Relaxed crystal structures

Cs2O (Fm-3m), relaxed in r2SCAN+rVV10:
{"group": "Fm-3m", "cell": {"a": 7.112}, "sites": [["O", "4a", 0, 0, 0], ["Cs", "8c", 0.25, 0.25, 0.25]]}

CsRbNaP (F-43m), relaxed in r2SCAN+rVV10:
{"group": "F-43m", "cell": {"a": 7.945}, "sites": [["P", "4a", 0, 0, 0], ["Cs", "4b", 0.5, 0.5, 0.5], ["Rb", "4c", 0.25, 0.25, 0.25], ["Na", "4d", 0.75, 0.75, 0.75]]}

Cs2NaP (R3m), relaxed in r2SCAN+rVV10:
{"group": "R3m", "cell": {"a": 5.188, "c": 19.822}, "sites": [["P", "3a", 0, 0, 0], ["Cs", "3a", 0, 0, 0.2312], ["Cs", "3a", 0, 0, 0.4325], ["Na", "3a", 0, 0, 0.6671]]}

CsRbNaSb (F-43m), relaxed in r2SCAN+rVV10:
{"group": "F-43m", "cell": {"a": 8.419}, "sites": [["Sb", "4a", 0, 0, 0], ["Cs", "4b", 0.5, 0.5, 0.5], ["Rb", "4c", 0.25, 0.25, 0.25], ["Na", "4d", 0.75, 0.75, 0.75]]}

CsRbO (P2/m), relaxed in r2SCAN+rVV10:
{"group": "P2/m", "cell": {"a": 7.216, "b": 4.215, "c": 6.275, "beta": 110.28}, "sites": [["O", "1a", 0, 0, 0], ["O", "1e", 0.5, 0.5, 0], ["Cs", "2m", 0.7415, 0, 0.2478], ["Rb", "2n", 0.233, 0.5, 0.2197]]}

CsNa2Sb (P-3m1), relaxed in r2SCAN+rVV10:
{"group": "P-3m1", "cell": {"a": 5.48, "c": 11.208}, "sites": [["Sb", "2d", "1/3", "2/3", 0.2085], ["Na", "2c", 0, 0, 0.1816], ["Na", "2d", "1/3", "2/3", 0.9283], ["Cs", "2d", "1/3", "2/3", 0.6011]]}
